Relaxed structures from a DFT study of these cases:
- H2 adsorbed on Cu2O(100) with 5.6 bridging OH per nm² (a model of copper's native oxide), carrying the product of O-H* + MoCl5 → O-MoCl4* + HCl
- the reaction MoCl4* + H2 → MoHCl3* + HCl on Cu2O(100) with 5.6 bridging OH per nm² (a model of copper's native oxide), carrying the product of O-H* + MoCl5 → O-MoCl4* + HCl

They can include metastable forms and reference structures, such as a clean host or a free molecule. Learned potentials proposed many of the starting structures, and made any amorphous part.

A slab (Cl4Cu64H15MoO40, net moment 1 μB), relaxed in r2SCAN+rVV10 with the first 56 atoms held:
124
Lattice="11.9648 0 0 0 11.9648 0 0 0 27.5" pbc="T T F"
H 2.984 0.804 6.008
H 8.967 0.816 6.012
H 5.975 3.802 6.002
H 11.955 3.81 6.005
H 2.991 6.791 6.003
H 8.97 6.787 6
H -0.001 9.783 6.015
H 5.982 9.79 6.003
O 5.976 2.989 6.521
O 11.957 2.994 6.521
O 2.989 5.976 6.522
O 8.971 5.975 6.521
O 5.98 8.975 6.521
O 11.962 8.967 6.53
O 2.984 11.954 6.526
O 8.966 11.963 6.525
Cu 1.565 0.014 7.71
Cu 4.402 0.014 7.711
Cu 7.549 0.019 7.712
Cu 10.384 0.017 7.71
Cu 1.411 3.013 7.706
Cu 4.558 3.011 7.706
Cu 7.394 3.013 7.707
Cu 10.54 3.014 7.707
Cu 1.57 6.001 7.706
Cu 4.406 5.999 7.708
Cu 7.552 5.999 7.706
Cu 10.388 6.001 7.708
Cu 1.416 8.988 7.714
Cu 4.563 8.997 7.706
Cu 7.397 8.995 7.708
Cu 10.542 8.988 7.713
O 5.975 0.001 8.656
O 2.984 2.988 8.651
O 8.967 2.99 8.653
O 5.98 5.982 8.652
O 11.962 5.983 8.652
O 2.992 8.972 8.655
O 8.968 8.971 8.656
O 11.957 11.963 8.655
Cu 2.983 1.487 9.714
Cu 5.978 1.505 9.71
Cu 8.969 1.488 9.714
Cu 11.958 1.503 9.708
Cu 2.985 4.491 9.708
Cu 5.98 4.481 9.716
Cu 8.97 4.493 9.71
Cu 11.96 4.482 9.714
Cu 2.989 7.469 9.715
Cu 5.978 7.486 9.708
Cu 8.969 7.469 9.718
Cu 11.961 7.485 9.71
Cu 2.986 10.476 9.71
Cu 5.977 10.464 9.718
Cu 8.969 10.476 9.71
Cu 11.958 10.46 9.715
O 6.01 2.992 10.788
O 11.902 2.992 10.783
O 3.032 5.977 10.783
O 9 5.978 10.796
O 6.013 8.969 10.787
O 11.899 8.968 10.786
O 2.995 11.962 10.795
O 8.926 11.962 10.792
Cu 1.446 2.927 11.824
Cu 4.492 2.907 11.816
Cu 4.537 5.976 11.844
Cu 1.445 9.026 11.824
Cu 4.495 9.046 11.816
Cu 1.479 11.958 11.842
Cu 7.469 3 11.9
Cu 10.426 2.99 11.88
Cu 1.548 5.977 11.864
Cu 7.524 5.976 11.888
Cu 10.501 5.977 11.865
Cu 7.47 8.953 11.901
Cu 10.424 8.963 11.884
Cu 4.479 11.96 11.889
Cu 7.458 11.96 11.903
Cu 10.417 11.959 11.866
O 2.969 2.837 12.837
O 2.97 9.115 12.834
O 0.05 5.978 12.917
O 6.022 5.977 12.936
O 11.935 11.957 12.897
O 8.95 2.998 12.977
O 8.948 8.954 12.982
O 5.969 11.96 12.978
Cu 3.093 4.449 13.714
Cu 3.092 7.503 13.712
Cu 2.85 1.364 13.926
Cu 8.942 1.434 13.928
Cu 5.849 1.546 13.947
Cu 11.926 1.539 13.881
Cu 5.877 4.418 13.893
Cu 11.933 4.41 13.87
Cu 9.072 4.544 13.95
Cu 5.875 7.537 13.892
Cu 11.932 7.545 13.872
Cu 5.847 10.41 13.946
Cu 11.925 10.412 13.884
Cu 8.941 10.519 13.93
Cu 2.85 10.585 13.926
Cu 9.071 7.406 13.952
O 3.206 5.977 14.727
O 11.835 2.975 15.013
O 11.832 8.979 15.017
O 5.809 3.002 15.056
O 9.087 5.974 15.095
O 5.805 8.953 15.054
O 2.6 11.957 15.127
O 8.824 11.96 15.06
H 0.625 3.015 15.627
H 5.012 3.051 15.61
H 0.623 8.938 15.631
H 5.009 8.903 15.609
H 9.857 5.974 15.68
H 9.512 11.96 15.736
H 3.227 11.957 15.859
Cl 2.765 3.517 16.455
Mo 2.729 5.977 16.511
Cl 2.763 8.437 16.455
Cl 0.453 5.976 16.88
Cl 4.46 5.977 17.976

A slab (Cl4Cu64H17MoO40, net moment 1 μB), relaxed in r2SCAN+rVV10 with the first 56 atoms held:
126
Lattice="11.9648 0 0 0 11.9648 0 0 0 27.5" pbc="T T F"
H 2.984 0.804 6.008
H 8.967 0.816 6.012
H 5.975 3.802 6.002
H 11.955 3.81 6.005
H 2.991 6.791 6.003
H 8.97 6.787 6
H -0.001 9.783 6.015
H 5.982 9.79 6.003
O 5.976 2.989 6.521
O 11.957 2.994 6.521
O 2.989 5.976 6.522
O 8.971 5.975 6.521
O 5.98 8.975 6.521
O 11.962 8.967 6.53
O 2.984 11.954 6.526
O 8.966 11.963 6.525
Cu 1.565 0.014 7.71
Cu 4.402 0.014 7.711
Cu 7.549 0.019 7.712
Cu 10.384 0.017 7.71
Cu 1.411 3.013 7.706
Cu 4.558 3.011 7.706
Cu 7.394 3.013 7.707
Cu 10.54 3.014 7.707
Cu 1.57 6.001 7.706
Cu 4.406 5.999 7.708
Cu 7.552 5.999 7.706
Cu 10.388 6.001 7.708
Cu 1.416 8.988 7.714
Cu 4.563 8.997 7.706
Cu 7.397 8.995 7.708
Cu 10.542 8.988 7.713
O 5.975 0.001 8.656
O 2.984 2.988 8.651
O 8.967 2.99 8.653
O 5.98 5.982 8.652
O 11.962 5.983 8.652
O 2.992 8.972 8.655
O 8.968 8.971 8.656
O 11.957 11.963 8.655
Cu 2.983 1.487 9.714
Cu 5.978 1.505 9.71
Cu 8.969 1.488 9.714
Cu 11.958 1.503 9.708
Cu 2.985 4.491 9.708
Cu 5.98 4.481 9.716
Cu 8.97 4.493 9.71
Cu 11.96 4.482 9.714
Cu 2.989 7.469 9.715
Cu 5.978 7.486 9.708
Cu 8.969 7.469 9.718
Cu 11.961 7.485 9.71
Cu 2.986 10.476 9.71
Cu 5.977 10.464 9.718
Cu 8.969 10.476 9.71
Cu 11.958 10.46 9.715
O 6.027 2.992 10.787
O 11.902 2.991 10.784
O 3.019 5.977 10.78
O 8.974 5.978 10.797
O 6.028 8.969 10.786
O 11.9 8.968 10.788
O 2.993 11.962 10.795
O 8.935 11.962 10.792
Cu 1.453 2.9 11.815
Cu 4.511 2.894 11.816
Cu 1.505 5.976 11.82
Cu 4.522 5.975 11.844
Cu 1.453 9.053 11.817
Cu 4.512 9.058 11.815
Cu 1.48 11.958 11.848
Cu 7.481 3.005 11.906
Cu 10.431 2.992 11.888
Cu 7.501 5.975 11.895
Cu 10.475 5.976 11.864
Cu 7.481 8.947 11.907
Cu 10.429 8.96 11.892
Cu 4.486 11.958 11.878
Cu 7.468 11.959 11.901
Cu 10.421 11.959 11.874
O 2.982 2.785 12.823
O 2.984 9.164 12.823
O 0.028 5.975 12.904
O 5.997 5.975 12.943
O 11.938 11.957 12.907
O 8.958 3.004 12.989
O 8.956 8.945 12.993
O 5.974 11.957 12.967
Cu 2.978 4.422 13.652
Cu 2.973 7.528 13.653
Cu 8.954 1.436 13.932
Cu 5.864 1.537 13.944
Cu 11.963 1.535 13.895
Cu 0.007 4.413 13.875
Cu 5.882 4.425 13.915
Cu 0.008 7.537 13.876
Cu 5.883 7.525 13.914
Cu 5.866 10.412 13.944
Cu 11.963 10.415 13.896
Cu 8.953 10.514 13.933
Cu 2.887 1.343 13.952
Cu 9.108 4.546 13.965
Cu 9.107 7.402 13.966
Cu 2.888 10.606 13.952
O 2.947 5.975 14.613
O 11.906 2.975 15.019
O 11.906 8.975 15.02
O 5.853 2.99 15.052
O 9.162 5.973 15.111
O 5.855 8.959 15.052
O 8.852 11.958 15.062
O 2.666 11.957 15.182
H 0.697 3.021 15.63
H 5.081 3.051 15.639
H 0.698 8.93 15.631
H 5.083 8.898 15.639
H 9.953 5.973 15.667
H 9.552 11.958 15.725
H 3.331 11.956 15.88
Mo 2.867 5.975 16.45
Cl 2.861 3.521 16.494
Cl 2.864 8.429 16.494
Cl 0.519 5.979 16.741
Cl 5.136 5.972 16.966
H 2.401 6.142 18.648
H 3.085 5.813 18.685

A slab (Cl4Cu64H15MoO40, net moment 1 μB), relaxed in r2SCAN+rVV10 with the first 56 atoms held:
124
Lattice="11.9648 0 0 0 11.9648 0 0 0 27.5" pbc="T T F"
H 2.984 0.804 6.008
H 8.967 0.816 6.012
H 5.975 3.802 6.002
H 11.955 3.81 6.005
H 2.991 6.791 6.003
H 8.97 6.787 6
H -0.001 9.783 6.015
H 5.982 9.79 6.003
O 5.976 2.989 6.521
O 11.957 2.994 6.521
O 2.989 5.976 6.522
O 8.971 5.975 6.521
O 5.98 8.975 6.521
O 11.962 8.967 6.53
O 2.984 11.954 6.526
O 8.966 11.963 6.525
Cu 1.565 0.014 7.71
Cu 4.402 0.014 7.711
Cu 7.549 0.019 7.712
Cu 10.384 0.017 7.71
Cu 1.411 3.013 7.706
Cu 4.558 3.011 7.706
Cu 7.394 3.013 7.707
Cu 10.54 3.014 7.707
Cu 1.57 6.001 7.706
Cu 4.406 5.999 7.708
Cu 7.552 5.999 7.706
Cu 10.388 6.001 7.708
Cu 1.416 8.988 7.714
Cu 4.563 8.997 7.706
Cu 7.397 8.995 7.708
Cu 10.542 8.988 7.713
O 5.975 0.001 8.656
O 2.984 2.988 8.651
O 8.967 2.99 8.653
O 5.98 5.982 8.652
O 11.962 5.983 8.652
O 2.992 8.972 8.655
O 8.968 8.971 8.656
O 11.957 11.963 8.655
Cu 2.983 1.487 9.714
Cu 5.978 1.505 9.71
Cu 8.969 1.488 9.714
Cu 11.958 1.503 9.708
Cu 2.985 4.491 9.708
Cu 5.98 4.481 9.716
Cu 8.97 4.493 9.71
Cu 11.96 4.482 9.714
Cu 2.989 7.469 9.715
Cu 5.978 7.486 9.708
Cu 8.969 7.469 9.718
Cu 11.961 7.485 9.71
Cu 2.986 10.476 9.71
Cu 5.977 10.464 9.718
Cu 8.969 10.476 9.71
Cu 11.958 10.46 9.715
O 6.014 2.991 10.788
O 11.899 2.991 10.783
O 3.034 5.977 10.782
O 8.998 5.978 10.797
O 6.014 8.969 10.787
O 11.899 8.968 10.787
O 2.994 11.962 10.795
O 8.923 11.962 10.792
Cu 1.446 2.924 11.822
Cu 4.495 2.906 11.816
Cu 4.538 5.976 11.844
Cu 1.446 9.031 11.824
Cu 4.496 9.049 11.816
Cu 1.478 11.959 11.842
Cu 7.471 3.004 11.902
Cu 10.424 2.992 11.881
Cu 1.547 5.976 11.859
Cu 7.522 5.975 11.889
Cu 10.5 5.977 11.865
Cu 7.47 8.949 11.902
Cu 10.423 8.961 11.884
Cu 4.479 11.959 11.889
Cu 7.456 11.96 11.903
Cu 10.413 11.96 11.866
O 2.97 2.829 12.833
O 2.972 9.124 12.833
O 0.051 5.978 12.914
O 6.021 5.976 12.938
O 11.932 11.959 12.895
O 8.95 3.006 12.982
O 8.948 8.946 12.984
O 5.968 11.959 12.979
Cu 3.069 4.445 13.706
Cu 3.071 7.509 13.707
Cu 2.851 1.361 13.928
Cu 8.937 1.438 13.926
Cu 5.844 1.545 13.947
Cu 11.927 1.539 13.881
Cu 5.867 4.418 13.894
Cu 11.943 4.409 13.867
Cu 5.868 7.535 13.893
Cu 11.942 7.546 13.868
Cu 5.847 10.408 13.947
Cu 11.927 10.414 13.883
Cu 8.935 10.514 13.927
Cu 2.851 10.592 13.928
Cu 9.096 4.548 13.956
Cu 9.096 7.403 13.957
O 3.165 5.977 14.715
O 11.841 2.975 15.012
O 11.841 8.979 15.014
O 5.799 3.002 15.056
O 9.133 5.975 15.105
O 5.802 8.951 15.055
O 2.598 11.959 15.134
O 8.815 11.959 15.052
H 0.631 3.013 15.627
H 5.003 3.051 15.611
H 0.631 8.94 15.628
H 5.006 8.902 15.61
H 9.914 5.975 15.674
H 9.496 11.959 15.734
H 3.228 11.959 15.864
Cl 2.758 3.518 16.457
Mo 2.724 5.977 16.507
Cl 2.76 8.436 16.457
Cl 0.454 5.978 16.914
Cl 4.496 5.976 17.925

A slab (Cl3Cu64H16MoO40, net moment 1 μB), relaxed in r2SCAN+rVV10 with the first 56 atoms held:
124
Lattice="11.9648 0 0 0 11.9648 0 0 0 27.5" pbc="T T F"
H 2.984 0.804 6.008
H 8.967 0.816 6.012
H 5.975 3.802 6.002
H 11.955 3.81 6.005
H 2.991 6.791 6.003
H 8.97 6.787 6
H -0.001 9.783 6.015
H 5.982 9.79 6.003
O 5.976 2.989 6.521
O 11.957 2.994 6.521
O 2.989 5.976 6.522
O 8.971 5.975 6.521
O 5.98 8.975 6.521
O 11.962 8.967 6.53
O 2.984 11.954 6.526
O 8.966 11.963 6.525
Cu 1.565 0.014 7.71
Cu 4.402 0.014 7.711
Cu 7.549 0.019 7.712
Cu 10.384 0.017 7.71
Cu 1.411 3.013 7.706
Cu 4.558 3.011 7.706
Cu 7.394 3.013 7.707
Cu 10.54 3.014 7.707
Cu 1.57 6.001 7.706
Cu 4.406 5.999 7.708
Cu 7.552 5.999 7.706
Cu 10.388 6.001 7.708
Cu 1.416 8.988 7.714
Cu 4.563 8.997 7.706
Cu 7.397 8.995 7.708
Cu 10.542 8.988 7.713
O 5.975 0.001 8.656
O 2.984 2.988 8.651
O 8.967 2.99 8.653
O 5.98 5.982 8.652
O 11.962 5.983 8.652
O 2.992 8.972 8.655
O 8.968 8.971 8.656
O 11.957 11.963 8.655
Cu 2.983 1.487 9.714
Cu 5.978 1.505 9.71
Cu 8.969 1.488 9.714
Cu 11.958 1.503 9.708
Cu 2.985 4.491 9.708
Cu 5.98 4.481 9.716
Cu 8.97 4.493 9.71
Cu 11.96 4.482 9.714
Cu 2.989 7.469 9.715
Cu 5.978 7.486 9.708
Cu 8.969 7.469 9.718
Cu 11.961 7.485 9.71
Cu 2.986 10.476 9.71
Cu 5.977 10.464 9.718
Cu 8.969 10.476 9.71
Cu 11.958 10.46 9.715
O 6.033 2.991 10.786
O 11.953 2.99 10.787
O 2.957 5.977 10.786
O 8.909 5.978 10.791
O 6.033 8.969 10.784
O 11.953 8.97 10.791
O 2.958 11.962 10.794
O 8.974 11.962 10.794
Cu 1.502 2.926 11.827
Cu 4.532 2.95 11.839
Cu 1.428 5.977 11.816
Cu 1.504 9.028 11.83
Cu 4.533 9.005 11.839
Cu 7.505 2.984 11.886
Cu 10.479 2.98 11.881
Cu 4.429 5.975 11.887
Cu 7.421 5.976 11.874
Cu 10.397 5.977 11.86
Cu 7.505 8.969 11.886
Cu 10.478 8.974 11.884
Cu 1.471 11.959 11.882
Cu 4.458 11.959 11.858
Cu 7.483 11.96 11.87
Cu 10.447 11.959 11.896
O 3.02 2.897 12.868
O 5.927 5.976 12.944
O 11.902 5.977 12.902
O 3.022 9.055 12.869
O 5.968 11.959 12.908
O 8.996 2.969 12.96
O 8.994 8.982 12.961
O 11.945 11.958 12.964
Cu 2.751 4.5 13.736
Cu 2.752 7.452 13.736
Cu 2.962 1.394 13.922
Cu 8.955 1.418 13.93
Cu 5.962 1.533 13.899
Cu 0.054 1.554 13.924
Cu 0.024 4.412 13.866
Cu 6.004 4.411 13.898
Cu 8.945 4.526 13.918
Cu 8.944 7.425 13.919
Cu 0.025 7.542 13.867
Cu 6.005 7.541 13.897
Cu 0.056 10.398 13.926
Cu 5.963 10.42 13.899
Cu 8.954 10.534 13.93
Cu 2.963 10.559 13.923
O 2.461 5.976 14.796
O 6.062 2.965 15.028
O 8.828 5.975 15.035
O 6.063 8.987 15.027
O 0.065 3.006 15.052
O 0.067 8.947 15.055
O 2.788 11.959 15.104
O 8.846 11.959 15.083
H 0.868 3.038 15.597
H 5.317 3.028 15.648
H 0.871 8.914 15.599
H 5.318 8.924 15.648
H 9.489 5.975 15.737
H 9.554 11.958 15.738
H 3.455 11.959 15.801
Mo 3.308 5.976 16.446
Cl 3.153 3.544 16.524
Cl 3.153 8.407 16.526
Cl 5.575 5.975 16.788
H 2.213 5.971 17.734
